Relaxed crystal structures

Pd4Cu3 (C2/m), relaxed in r2SCAN:
{"group": "C2/m", "cell": {"a": 12.533, "b": 2.667, "c": 6.488, "beta": 116.93}, "sites": [["Pd", "4i", 0.0824, 0, 0.7165], ["Pd", "4i", 0.3625, 0, 0.6103], ["Cu", "2a", 0, 0, 0], ["Cu", "4i", 0.2223, 0, 0.1473]]}

Pd4Ag3 (Immm), relaxed in r2SCAN:
{"group": "Immm", "cell": {"a": 2.797, "b": 4.019, "c": 19.721}, "sites": [["Pd", "4i", 0, 0, 0.2851], ["Pd", "4i", 0, 0, 0.4284], ["Ag", "2a", 0, 0, 0], ["Ag", "4i", 0, 0, 0.1437]]}

Pd4Au3 (Immm), relaxed in r2SCAN:
{"group": "Immm", "cell": {"a": 2.832, "b": 3.959, "c": 19.977}, "sites": [["Pd", "4i", 0, 0, 0.2847], ["Pd", "4i", 0, 0, 0.428], ["Au", "2a", 0, 0, 0], ["Au", "4i", 0, 0, 0.1443]]}

Ti3Pd4 (I4/mmm), relaxed in r2SCAN:
{"group": "I4/mmm", "cell": {"a": 3.246, "c": 20.628}, "sites": [["Ti", "2a", 0, 0, 0], ["Ti", "4e", 0, 0, 0.2936], ["Pd", "4e", 0, 0, 0.1471], ["Pd", "4e", 0, 0, 0.4336]]}

Pd4Ag3 (R-3m), relaxed in r2SCAN:
{"group": "R-3m", "cell": {"a": 2.812, "c": 48.454}, "sites": [["Ag", "3a", 0, 0, 0], ["Ag", "6c", 0, 0, 0.429], ["Pd", "6c", 0, 0, 0.1434], ["Pd", "6c", 0, 0, 0.2855]]}

Pd4Ag3 (R-3m), relaxed in revTPSS:
{"group": "R-3m", "cell": {"a": 2.781, "c": 48.085}, "sites": [["Ag", "3a", 0, 0, 0], ["Ag", "6c", 0, 0, 0.4289], ["Pd", "6c", 0, 0, 0.1434], ["Pd", "6c", 0, 0, 0.2855]]}

Pd4Ag3 (Immm), relaxed in revTPSS:
{"group": "Immm", "cell": {"a": 2.767, "b": 3.988, "c": 19.482}, "sites": [["Pd", "4i", 0, 0, 0.285], ["Pd", "4i", 0, 0, 0.4285], ["Ag", "2a", 0, 0, 0], ["Ag", "4i", 0, 0, 0.1435]]}

Pd4Cu3 (C2/m), relaxed in r2SCAN:
{"group": "C2/m", "cell": {"a": 8.588, "b": 3.716, "c": 6.002, "beta": 97.3}, "sites": [["Cu", "2a", 0, 0, 0], ["Cu", "4i", 0.1423, 0, 0.4297], ["Pd", "4i", 0.2897, 0, 0.8501], ["Pd", "4i", 0.4278, 0, 0.2899]]}

Pd4Au3 (C2/m), relaxed in r2SCAN:
{"group": "C2/m", "cell": {"a": 8.962, "b": 3.98, "c": 6.344, "beta": 97.88}, "sites": [["Au", "2a", 0, 0, 0], ["Au", "4i", 0.1429, 0, 0.428], ["Pd", "4i", 0.2848, 0, 0.8592], ["Pd", "4i", 0.4283, 0, 0.2832]]}

Ni3Pd4 (R-3m), relaxed in r2SCAN:
{"group": "R-3m", "cell": {"a": 2.703, "c": 44.613}, "sites": [["Ni", "3a", 0, 0, 0], ["Ni", "6c", 0, 0, 0.4275], ["Pd", "6c", 0, 0, 0.1402], ["Pd", "6c", 0, 0, 0.2863]]}
